Relaxed structures from a DFT study of B on C's site at the coherent twin boundary on (111) in C (Fd-3m)

They can include metastable forms and reference structures, such as a clean host or a free molecule. Learned potentials proposed many of the starting structures, and made any amorphous part.

A guest at one site (BC431), relaxed in r2SCAN:
432
Lattice="7.5515 -4.3599 0 0 8.7197 0 0 0 37.0507" pbc="T T T"
C 3.779 -2.182 1.513
C 6.296 -2.172 1.517
B 0.001 0 1.509
C 2.523 -0.007 1.517
C 5.035 0 1.514
C 1.256 2.188 1.517
C 3.774 2.178 1.513
C 6.285 2.178 1.517
C 0.001 4.362 1.513
C 2.518 4.36 1.514
C 5.029 4.353 1.517
C 1.268 6.538 1.517
C 5.038 -2.909 2.029
C 1.291 -0.745 2.043
C 3.783 -0.728 2.028
C 6.291 -0.72 2.028
C 5.031 1.447 2.028
C 0.001 1.49 2.043
C 2.515 1.451 2.029
C 1.262 3.64 2.028
C 3.769 3.632 2.028
C 6.261 3.615 2.043
C 0.001 5.817 2.029
C 2.522 5.807 2.028
C 5.036 -2.907 3.569
C 1.268 -0.732 3.57
C 3.778 -0.728 3.571
C 6.294 -0.725 3.571
C 0.001 1.464 3.57
C 2.517 1.453 3.569
C 5.034 1.452 3.571
C 1.259 3.635 3.571
C 3.775 3.632 3.571
C 6.284 3.628 3.57
C 0.001 5.814 3.569
C 2.519 5.812 3.571
C 6.294 -3.634 4.083
C 2.521 -1.456 4.093
C 5.036 -1.454 4.085
C 1.259 0.726 4.083
C 3.776 0.726 4.085
C 6.293 0.728 4.085
C 0.001 2.911 4.093
C 2.516 2.906 4.085
C 5.031 2.904 4.093
C 1.26 5.087 4.085
C 3.777 5.085 4.085
C 0.001 7.267 4.083
C 6.293 -3.633 5.624
C 2.521 -1.455 5.629
C 5.035 -1.454 5.626
C 1.259 0.727 5.624
C 3.776 0.726 5.626
C 6.293 0.727 5.626
C 0.001 2.91 5.629
C 2.517 2.906 5.626
C 5.032 2.905 5.629
C 1.259 5.087 5.626
C 3.777 5.086 5.626
C 0.001 7.266 5.624
C 3.778 -2.181 6.143
C 6.294 -2.18 6.141
C 0.001 0 6.138
C 2.518 -0.001 6.141
C 5.035 0 6.141
C 1.259 2.18 6.141
C 3.775 2.179 6.143
C 6.293 2.18 6.141
C 0.001 4.362 6.143
C 2.518 4.36 6.141
C 5.035 4.359 6.141
C 1.26 6.54 6.141
C 3.777 -2.181 7.681
C 6.293 -2.18 7.68
C 0.001 0 7.679
C 2.518 0 7.68
C 5.035 0 7.68
C 1.259 2.18 7.68
C 3.775 2.179 7.681
C 6.293 2.18 7.68
C 0.001 4.361 7.681
C 2.518 4.36 7.68
C 5.035 4.36 7.68
C 1.259 6.54 7.68
C 5.035 -2.907 8.199
C 1.259 -0.727 8.197
C 3.776 -0.727 8.198
C 6.293 -0.727 8.198
C 0.001 1.453 8.197
C 2.517 1.453 8.199
C 5.035 1.453 8.198
C 1.259 3.633 8.198
C 3.776 3.633 8.198
C 6.294 3.633 8.197
C 0.001 5.813 8.199
C 2.518 5.813 8.198
C 5.035 -2.907 9.763
C 1.259 -0.727 9.763
C 3.776 -0.727 9.763
C 6.293 -0.727 9.763
C 0.001 1.453 9.763
C 2.518 1.453 9.763
C 5.035 1.453 9.763
C 1.259 3.633 9.763
C 3.776 3.633 9.763
C 6.293 3.633 9.763
C 0.001 5.813 9.763
C 2.518 5.813 9.763
C 3.776 -2.18 10.28
C 6.294 -2.18 10.28
C 0.001 0 10.28
C 2.518 0 10.28
C 5.035 0 10.28
C 1.259 2.18 10.28
C 3.776 2.18 10.28
C 6.293 2.18 10.28
C 0.001 4.36 10.28
C 2.518 4.36 10.28
C 5.035 4.36 10.28
C 1.259 6.54 10.28
C 3.776 -2.18 11.82
C 6.293 -2.18 11.82
C 0.001 0 11.82
C 2.518 0 11.82
C 5.035 0 11.82
C 1.259 2.18 11.82
C 3.776 2.18 11.82
C 6.293 2.18 11.82
C 0.001 4.36 11.82
C 2.518 4.36 11.82
C 5.035 4.36 11.82
C 1.259 6.54 11.82
C 6.293 -3.633 12.334
C 2.518 -1.453 12.334
C 5.035 -1.453 12.334
C 1.259 0.726 12.334
C 3.776 0.726 12.334
C 6.293 0.727 12.334
C 0.001 2.906 12.334
C 2.518 2.906 12.334
C 5.035 2.906 12.334
C 1.259 5.086 12.334
C 3.776 5.086 12.334
C 0.001 7.266 12.334
C 6.293 -3.633 13.874
C 2.518 -1.453 13.875
C 5.035 -1.453 13.874
C 1.259 0.726 13.874
C 3.776 0.726 13.874
C 6.293 0.726 13.874
C 0.001 2.906 13.875
C 2.518 2.906 13.874
C 5.035 2.906 13.875
C 1.259 5.086 13.874
C 3.776 5.086 13.874
C 0.001 7.266 13.874
C 5.035 -2.907 14.388
C 1.259 -0.727 14.388
C 3.776 -0.727 14.388
C 6.293 -0.727 14.388
C 0.001 1.453 14.388
C 2.518 1.453 14.388
C 5.035 1.453 14.388
C 1.259 3.633 14.388
C 3.776 3.633 14.388
C 6.293 3.633 14.388
C 0.001 5.813 14.388
C 2.518 5.813 14.388
C 5.035 -2.907 15.929
C 1.259 -0.727 15.929
C 3.776 -0.727 15.929
C 6.293 -0.727 15.929
C 0.001 1.453 15.929
C 2.518 1.453 15.929
C 5.035 1.453 15.929
C 1.259 3.633 15.929
C 3.776 3.633 15.929
C 6.293 3.633 15.929
C 0.001 5.813 15.929
C 2.518 5.813 15.929
C 3.776 -2.18 16.443
C 6.293 -2.18 16.443
C 0.001 0 16.443
C 2.518 0 16.443
C 5.035 0 16.443
C 1.259 2.18 16.443
C 3.776 2.18 16.443
C 6.293 2.18 16.443
C 0.001 4.36 16.443
C 2.518 4.36 16.443
C 5.035 4.36 16.443
C 1.259 6.54 16.443
C 3.776 -2.18 17.984
C 6.293 -2.18 17.984
C 0.001 0 17.984
C 2.518 0 17.984
C 5.035 0 17.984
C 1.259 2.18 17.984
C 3.776 2.18 17.984
C 6.293 2.18 17.984
C 0.001 4.36 17.984
C 2.518 4.36 17.984
C 5.035 4.36 17.984
C 1.259 6.54 17.984
C 6.293 -3.633 18.497
C 2.518 -1.453 18.497
C 5.035 -1.453 18.497
C 1.259 0.726 18.497
C 3.776 0.726 18.497
C 6.293 0.726 18.497
C 0.001 2.906 18.497
C 2.518 2.906 18.497
C 5.035 2.906 18.497
C 1.259 5.086 18.497
C 3.776 5.086 18.497
C 0.001 7.266 18.497
C 6.293 -3.633 20.038
C 2.518 -1.453 20.038
C 5.035 -1.453 20.038
C 1.259 0.726 20.038
C 3.776 0.726 20.038
C 6.293 0.726 20.038
C 0.001 2.906 20.038
C 2.518 2.906 20.038
C 5.035 2.906 20.038
C 1.259 5.086 20.038
C 3.776 5.086 20.038
C 0.001 7.266 20.038
C 5.035 -2.907 20.552
C 1.259 -0.727 20.552
C 3.776 -0.727 20.552
C 6.293 -0.727 20.552
C 0.001 1.453 20.552
C 2.518 1.453 20.552
C 5.035 1.453 20.552
C 1.259 3.633 20.552
C 3.776 3.633 20.552
C 6.293 3.633 20.552
C 0.001 5.813 20.552
C 2.518 5.813 20.552
C 5.035 -2.907 22.093
C 1.259 -0.727 22.093
C 3.776 -0.727 22.093
C 6.293 -0.727 22.093
C 0.001 1.453 22.093
C 2.518 1.453 22.093
C 5.035 1.453 22.093
C 1.259 3.633 22.093
C 3.776 3.633 22.093
C 6.293 3.633 22.093
C 0.001 5.813 22.093
C 2.518 5.813 22.093
C 3.776 -2.18 22.607
C 6.293 -2.18 22.607
C 0.001 0 22.607
C 2.518 0 22.607
C 5.035 0 22.607
C 1.259 2.18 22.607
C 3.776 2.18 22.607
C 6.293 2.18 22.607
C 0.001 4.36 22.607
C 2.518 4.36 22.607
C 5.035 4.36 22.607
C 1.259 6.54 22.607
C 3.776 -2.18 24.148
C 6.293 -2.18 24.148
C 0.001 0 24.148
C 2.518 0 24.148
C 5.035 0 24.148
C 1.259 2.18 24.148
C 3.776 2.18 24.148
C 6.293 2.18 24.148
C 0.001 4.36 24.148
C 2.518 4.36 24.148
C 5.035 4.36 24.148
C 1.259 6.54 24.148
C 6.293 -3.633 24.661
C 2.518 -1.453 24.661
C 5.035 -1.453 24.661
C 1.259 0.726 24.661
C 3.776 0.726 24.661
C 6.293 0.726 24.661
C 0.001 2.906 24.661
C 2.518 2.906 24.661
C 5.035 2.906 24.661
C 1.259 5.086 24.661
C 3.776 5.086 24.661
C 0.001 7.266 24.661
C 6.293 -3.633 26.201
C 2.518 -1.453 26.201
C 5.035 -1.453 26.201
C 1.259 0.726 26.201
C 3.776 0.726 26.201
C 6.293 0.726 26.201
C 0.001 2.906 26.201
C 2.518 2.906 26.201
C 5.035 2.906 26.201
C 1.259 5.086 26.201
C 3.776 5.086 26.201
C 0.001 7.266 26.201
C 5.035 -2.907 26.718
C 1.259 -0.727 26.718
C 3.776 -0.727 26.718
C 6.293 -0.727 26.718
C 0.001 1.453 26.718
C 2.518 1.453 26.718
C 5.035 1.453 26.718
C 1.259 3.633 26.718
C 3.776 3.633 26.718
C 6.293 3.633 26.718
C 0.001 5.813 26.718
C 2.518 5.813 26.718
C 5.035 -2.907 28.283
C 1.259 -0.727 28.283
C 3.776 -0.727 28.283
C 6.293 -0.727 28.283
C 0.001 1.453 28.283
C 2.518 1.453 28.283
C 5.035 1.453 28.283
C 1.259 3.633 28.283
C 3.776 3.633 28.283
C 6.293 3.633 28.283
C 0.001 5.813 28.283
C 2.518 5.813 28.283
C 6.293 -3.633 28.8
C 2.518 -1.453 28.8
C 5.035 -1.453 28.8
C 1.259 0.726 28.8
C 3.776 0.726 28.8
C 6.293 0.726 28.8
C 0.001 2.906 28.8
C 2.518 2.906 28.8
C 5.035 2.906 28.8
C 1.259 5.086 28.8
C 3.776 5.086 28.8
C 0.001 7.266 28.8
C 6.293 -3.633 30.34
C 2.518 -1.453 30.34
C 5.035 -1.453 30.34
C 1.259 0.726 30.34
C 3.776 0.727 30.34
C 6.293 0.726 30.34
C 0.001 2.906 30.34
C 2.518 2.906 30.34
C 5.035 2.906 30.34
C 1.259 5.086 30.34
C 3.776 5.086 30.34
C 0.001 7.266 30.34
C 3.776 -2.18 30.854
C 6.293 -2.18 30.854
C 0.001 0 30.854
C 2.518 0 30.854
C 5.035 0 30.854
C 1.259 2.18 30.854
C 3.777 2.18 30.854
C 6.293 2.18 30.854
C 0.001 4.359 30.854
C 2.518 4.36 30.854
C 5.035 4.36 30.854
C 1.259 6.539 30.854
C 3.776 -2.18 32.394
C 6.293 -2.18 32.395
C 0.001 0 32.396
C 2.518 0 32.395
C 5.035 0 32.395
C 1.259 2.18 32.395
C 3.777 2.18 32.394
C 6.293 2.179 32.395
C 0.001 4.359 32.394
C 2.518 4.36 32.395
C 5.034 4.36 32.395
C 1.259 6.539 32.395
C 5.033 -2.906 32.907
C 1.26 -0.727 32.909
C 3.776 -0.727 32.909
C 6.293 -0.727 32.909
C 0.001 1.454 32.909
C 2.519 1.454 32.907
C 5.035 1.453 32.909
C 1.259 3.633 32.909
C 3.776 3.633 32.909
C 6.293 3.633 32.909
C 0.001 5.811 32.907
C 2.518 5.813 32.909
C 5.033 -2.906 34.447
C 1.26 -0.727 34.449
C 0.001 1.454 34.449
C 2.519 1.454 34.447
C 6.293 3.633 34.449
C 0.001 5.811 34.447
C 3.776 -0.727 34.451
C 6.293 -0.727 34.451
C 5.035 1.453 34.451
C 1.259 3.633 34.451
C 3.776 3.633 34.451
C 2.517 5.813 34.451
C 6.288 -3.63 34.959
C 2.518 -1.454 34.966
C 5.035 -1.453 34.965
C 1.264 0.73 34.959
C 3.776 0.727 34.965
C 6.294 0.726 34.965
C 0.001 2.907 34.966
C 2.518 2.906 34.965
C 5.035 2.906 34.966
C 1.259 5.086 34.965
C 3.776 5.086 34.965
C 0.001 7.26 34.959
C 6.296 -3.635 36.496
C 2.517 -1.453 36.508
C 5.036 -1.454 36.507
C 1.257 0.725 36.496
C 3.775 0.726 36.507
C 6.293 0.728 36.507
C 0.001 2.906 36.508
C 2.516 2.906 36.507
C 5.035 2.907 36.508
C 1.259 5.088 36.507
C 3.778 5.086 36.507
C 0.001 7.269 36.496
C 3.778 -2.181 37.023
C 6.295 -2.181 37.023
C 0.001 0 36.984
C 2.516 -0.001 37.023
C 5.035 0 37.023
C 1.257 2.179 37.023
C 3.775 2.179 37.023
C 6.294 2.182 37.023
C 0.001 4.362 37.023
C 2.518 4.36 37.023
C 5.037 4.359 37.023
C 1.259 6.542 37.023

A guest at one site (BC431), relaxed in r2SCAN:
432
Lattice="7.5515 -4.3599 0 0 8.7197 0 0 0 37.0507" pbc="T T T"
C 3.774 -2.179 1.513
C 6.293 -2.182 1.513
C 2.516 0.001 1.513
C 5.035 0 1.513
C 1.259 2.178 1.513
C 3.778 2.181 1.513
C 6.295 2.181 1.513
C 0 4.358 1.513
C 2.518 4.36 1.513
C 5.037 4.361 1.513
C 1.257 6.541 1.513
C 0 0 1.552
C 5.035 -2.907 2.028
C 1.257 -0.725 2.04
C 3.775 -0.726 2.028
C 6.293 -0.728 2.028
C 0 1.451 2.04
C 2.517 1.453 2.028
C 5.036 1.454 2.028
C 1.259 3.632 2.028
C 3.777 3.634 2.028
C 6.296 3.635 2.04
C 0 5.814 2.028
C 2.516 5.814 2.028
C 5.034 -2.906 3.57
C 1.264 -0.73 3.576
C 3.776 -0.727 3.571
C 6.293 -0.727 3.571
C 0 1.459 3.576
C 2.518 1.453 3.57
C 5.035 1.453 3.571
C 1.259 3.633 3.571
C 3.776 3.633 3.571
C 6.288 3.63 3.576
C 0 5.813 3.57
C 2.518 5.813 3.571
C 6.293 -3.633 4.087
C 2.519 -1.454 4.089
C 5.035 -1.453 4.085
C 1.26 0.727 4.087
C 3.776 0.726 4.085
C 6.293 0.727 4.085
C 0 2.909 4.089
C 2.517 2.907 4.085
C 5.033 2.906 4.089
C 1.259 5.087 4.085
C 3.776 5.086 4.085
C 0 7.266 4.087
C 6.293 -3.633 5.627
C 2.519 -1.454 5.628
C 5.035 -1.453 5.626
C 1.26 0.727 5.627
C 3.776 0.727 5.626
C 6.293 0.727 5.626
C 0 2.908 5.628
C 2.518 2.907 5.626
C 5.033 2.906 5.628
C 1.259 5.087 5.626
C 3.776 5.086 5.626
C 0 7.266 5.627
C 3.777 -2.18 6.142
C 6.293 -2.18 6.141
C 0 0 6.14
C 2.518 0 6.141
C 5.035 0 6.14
C 1.259 2.18 6.141
C 3.775 2.18 6.142
C 6.293 2.18 6.141
C 0 4.361 6.142
C 2.518 4.36 6.14
C 5.034 4.36 6.141
C 1.259 6.54 6.141
C 3.777 -2.18 7.681
C 6.293 -2.18 7.681
C 0 0 7.68
C 2.518 0 7.681
C 5.035 0 7.681
C 1.259 2.18 7.681
C 3.776 2.18 7.681
C 6.293 2.18 7.681
C 0 4.36 7.681
C 2.518 4.36 7.681
C 5.035 4.36 7.681
C 1.259 6.54 7.681
C 5.035 -2.907 8.198
C 1.259 -0.727 8.198
C 3.776 -0.727 8.198
C 6.293 -0.726 8.198
C 0 1.453 8.198
C 2.517 1.453 8.198
C 5.035 1.453 8.198
C 1.259 3.633 8.198
C 3.776 3.633 8.198
C 6.293 3.633 8.198
C 0 5.813 8.198
C 2.518 5.813 8.198
C 5.035 -2.907 9.763
C 1.259 -0.727 9.763
C 3.776 -0.727 9.763
C 6.293 -0.727 9.763
C 0 1.453 9.763
C 2.518 1.453 9.763
C 5.035 1.453 9.763
C 1.259 3.633 9.763
C 3.776 3.633 9.763
C 6.293 3.633 9.763
C 0 5.813 9.763
C 2.518 5.813 9.763
C 3.776 -2.18 10.28
C 6.293 -2.18 10.28
C 0 0 10.28
C 2.518 0 10.28
C 5.035 0 10.28
C 1.259 2.18 10.28
C 3.776 2.18 10.28
C 6.293 2.18 10.28
C 0 4.36 10.28
C 2.518 4.36 10.28
C 5.035 4.36 10.28
C 1.259 6.54 10.28
C 3.776 -2.18 11.82
C 6.293 -2.18 11.82
C 0 0 11.82
C 2.518 0 11.82
C 5.035 0 11.82
C 1.259 2.18 11.82
C 3.776 2.18 11.82
C 6.293 2.18 11.82
C 0 4.36 11.82
C 2.518 4.36 11.82
C 5.035 4.36 11.82
C 1.259 6.54 11.82
C 6.293 -3.633 12.334
C 2.518 -1.453 12.334
C 5.035 -1.453 12.334
C 1.259 0.727 12.334
C 3.776 0.727 12.334
C 6.293 0.727 12.334
C 0 2.907 12.334
C 2.518 2.907 12.334
C 5.035 2.907 12.334
C 1.259 5.087 12.334
C 3.776 5.086 12.334
C 0 7.266 12.334
C 6.293 -3.633 13.874
C 2.518 -1.453 13.875
C 5.035 -1.453 13.874
C 1.259 0.727 13.874
C 3.776 0.727 13.874
C 6.293 0.727 13.874
C 0 2.907 13.875
C 2.518 2.907 13.874
C 5.035 2.907 13.875
C 1.259 5.087 13.874
C 3.776 5.086 13.874
C 0 7.266 13.874
C 5.035 -2.907 14.388
C 1.259 -0.727 14.388
C 3.776 -0.727 14.388
C 6.293 -0.727 14.388
C 0 1.453 14.388
C 2.518 1.453 14.388
C 5.035 1.453 14.388
C 1.259 3.633 14.388
C 3.776 3.633 14.388
C 6.293 3.633 14.388
C 0 5.813 14.388
C 2.518 5.813 14.388
C 5.035 -2.907 15.929
C 1.259 -0.727 15.929
C 3.776 -0.727 15.929
C 6.293 -0.727 15.929
C 0 1.453 15.929
C 2.518 1.453 15.929
C 5.035 1.453 15.929
C 1.259 3.633 15.929
C 3.776 3.633 15.929
C 6.293 3.633 15.929
C 0 5.813 15.929
C 2.518 5.813 15.929
C 3.776 -2.18 16.443
C 6.293 -2.18 16.443
C 0 0 16.443
C 2.518 0 16.443
C 5.035 0 16.443
C 1.259 2.18 16.443
C 3.776 2.18 16.443
C 6.293 2.18 16.443
C 0 4.36 16.443
C 2.518 4.36 16.443
C 5.035 4.36 16.443
C 1.259 6.54 16.443
C 3.776 -2.18 17.984
C 6.293 -2.18 17.984
C 0 0 17.984
C 2.518 0 17.984
C 5.035 0 17.984
C 1.259 2.18 17.984
C 3.776 2.18 17.984
C 6.293 2.18 17.984
C 0 4.36 17.984
C 2.518 4.36 17.984
C 5.035 4.36 17.984
C 1.259 6.54 17.984
C 6.293 -3.633 18.497
C 2.518 -1.453 18.497
C 5.035 -1.453 18.497
C 1.259 0.727 18.497
C 3.776 0.727 18.497
C 6.293 0.727 18.497
C 0 2.907 18.497
C 2.518 2.907 18.497
C 5.035 2.907 18.497
C 1.259 5.087 18.497
C 3.776 5.087 18.497
C 0 7.266 18.497
C 6.293 -3.633 20.038
C 2.518 -1.453 20.038
C 5.035 -1.453 20.038
C 1.259 0.727 20.038
C 3.776 0.727 20.038
C 6.293 0.727 20.038
C 0 2.907 20.038
C 2.518 2.907 20.038
C 5.035 2.907 20.038
C 1.259 5.087 20.038
C 3.776 5.087 20.038
C 0 7.266 20.038
C 5.035 -2.907 20.552
C 1.259 -0.727 20.552
C 3.776 -0.727 20.552
C 6.293 -0.727 20.552
C 0 1.453 20.552
C 2.518 1.453 20.552
C 5.035 1.453 20.552
C 1.259 3.633 20.552
C 3.776 3.633 20.552
C 6.293 3.633 20.552
C 0 5.813 20.552
C 2.518 5.813 20.552
C 5.035 -2.907 22.093
C 1.259 -0.727 22.093
C 3.776 -0.727 22.093
C 6.293 -0.727 22.093
C 0 1.453 22.093
C 2.518 1.453 22.093
C 5.035 1.453 22.093
C 1.259 3.633 22.093
C 3.776 3.633 22.093
C 6.293 3.633 22.093
C 0 5.813 22.093
C 2.518 5.813 22.093
C 3.776 -2.18 22.607
C 6.293 -2.18 22.607
C 0 0 22.607
C 2.518 0 22.607
C 5.035 0 22.607
C 1.259 2.18 22.607
C 3.776 2.18 22.607
C 6.293 2.18 22.607
C 0 4.36 22.607
C 2.518 4.36 22.607
C 5.035 4.36 22.607
C 1.259 6.54 22.607
C 3.776 -2.18 24.147
C 6.293 -2.18 24.147
C 0 0 24.147
C 2.518 0 24.147
C 5.035 0 24.147
C 1.259 2.18 24.147
C 3.776 2.18 24.147
C 6.293 2.18 24.147
C 0 4.36 24.147
C 2.518 4.36 24.147
C 5.035 4.36 24.147
C 1.259 6.54 24.147
C 6.293 -3.633 24.661
C 2.518 -1.453 24.661
C 5.035 -1.453 24.661
C 1.259 0.727 24.661
C 3.776 0.727 24.661
C 6.293 0.727 24.661
C 0 2.907 24.661
C 2.518 2.907 24.661
C 5.035 2.907 24.661
C 1.259 5.087 24.661
C 3.776 5.087 24.661
C 0 7.266 24.661
C 6.293 -3.633 26.201
C 2.518 -1.453 26.201
C 5.035 -1.453 26.201
C 1.259 0.727 26.201
C 3.776 0.727 26.201
C 6.293 0.727 26.201
C 0 2.907 26.201
C 2.518 2.907 26.201
C 5.035 2.907 26.201
C 1.259 5.087 26.201
C 3.776 5.087 26.201
C 0 7.266 26.201
C 5.035 -2.907 26.718
C 1.259 -0.727 26.718
C 3.776 -0.727 26.718
C 6.293 -0.727 26.718
C 0 1.453 26.718
C 2.518 1.453 26.718
C 5.035 1.453 26.718
C 1.259 3.633 26.718
C 3.776 3.633 26.718
C 6.293 3.633 26.718
C 0 5.813 26.718
C 2.518 5.813 26.718
C 5.035 -2.907 28.283
C 1.259 -0.727 28.283
C 3.776 -0.727 28.283
C 6.293 -0.727 28.283
C 0 1.453 28.283
C 2.518 1.453 28.283
C 5.035 1.453 28.283
C 1.259 3.633 28.283
C 3.776 3.633 28.283
C 6.293 3.633 28.283
C 0 5.813 28.283
C 2.518 5.813 28.283
C 6.293 -3.633 28.801
C 2.517 -1.453 28.8
C 5.035 -1.453 28.8
C 1.259 0.727 28.801
C 3.776 0.727 28.8
C 6.293 0.727 28.8
C 0 2.906 28.8
C 2.518 2.907 28.8
C 5.035 2.907 28.8
C 1.259 5.086 28.8
C 3.776 5.087 28.8
C 0 7.267 28.801
C 6.293 -3.633 30.341
C 2.517 -1.453 30.339
C 5.035 -1.453 30.34
C 1.259 0.727 30.341
C 3.776 0.727 30.34
C 6.293 0.726 30.34
C 0 2.906 30.339
C 2.518 2.907 30.34
C 5.035 2.907 30.339
C 1.259 5.086 30.34
C 3.776 5.087 30.34
C 0 7.267 30.341
C 3.775 -2.179 30.853
C 6.293 -2.18 30.854
C 0 0 30.855
C 2.518 0 30.854
C 5.035 0 30.854
C 1.259 2.18 30.854
C 3.777 2.18 30.853
C 6.293 2.18 30.854
C 0 4.359 30.853
C 2.518 4.36 30.854
C 5.035 4.36 30.854
C 1.259 6.54 30.854
C 3.775 -2.179 32.393
C 6.293 -2.18 32.395
C 0 0 32.397
C 2.518 0.001 32.395
C 5.035 0 32.395
C 1.259 2.18 32.395
C 3.778 2.181 32.393
C 6.294 2.18 32.395
C 0 4.358 32.393
C 2.518 4.36 32.395
C 5.035 4.36 32.395
C 1.259 6.539 32.395
C 5.032 -2.905 32.906
C 1.259 -0.727 32.912
C 3.776 -0.726 32.909
C 6.293 -0.727 32.909
C 0 1.454 32.912
C 2.521 1.455 32.906
C 5.035 1.454 32.909
C 1.259 3.633 32.909
C 3.777 3.634 32.909
C 6.293 3.633 32.912
C 0 5.81 32.906
C 2.517 5.813 32.909
C 5.031 -2.904 34.443
C 2.521 1.455 34.443
C 0 5.809 34.443
C 1.258 -0.726 34.453
C 3.775 -0.726 34.45
C 6.293 -0.728 34.45
C 0 1.453 34.453
C 5.036 1.453 34.45
C 1.259 3.632 34.45
C 3.777 3.634 34.45
C 6.294 3.634 34.453
C 2.516 5.813 34.45
C 6.284 -3.628 34.966
C 2.517 -1.453 34.967
C 5.033 -1.453 34.965
C 1.268 0.732 34.966
C 3.777 0.728 34.965
C 6.293 0.725 34.965
C 0 2.905 34.967
C 2.519 2.907 34.965
C 5.036 2.907 34.967
C 1.259 5.085 34.965
C 3.775 5.087 34.965
C 0 7.256 34.966
C 6.261 -3.615 36.492
C 2.514 -1.451 36.507
C 5.031 -1.447 36.508
C 1.291 0.745 36.492
C 3.783 0.727 36.508
C 6.29 0.72 36.508
C 0 2.903 36.507
C 2.522 2.912 36.508
C 5.038 2.908 36.507
C 1.262 5.08 36.508
C 3.769 5.087 36.508
C 0 7.23 36.492
C 3.774 -2.179 37.022
C 6.285 -2.179 37.019
B 0 0 37.027
C 2.523 0.007 37.019
C 5.035 0 37.022
C 1.267 2.181 37.019
C 3.779 2.181 37.022
C 6.296 2.172 37.019
C 0 4.357 37.022
C 2.518 4.36 37.022
C 5.029 4.367 37.019
C 1.256 6.532 37.019
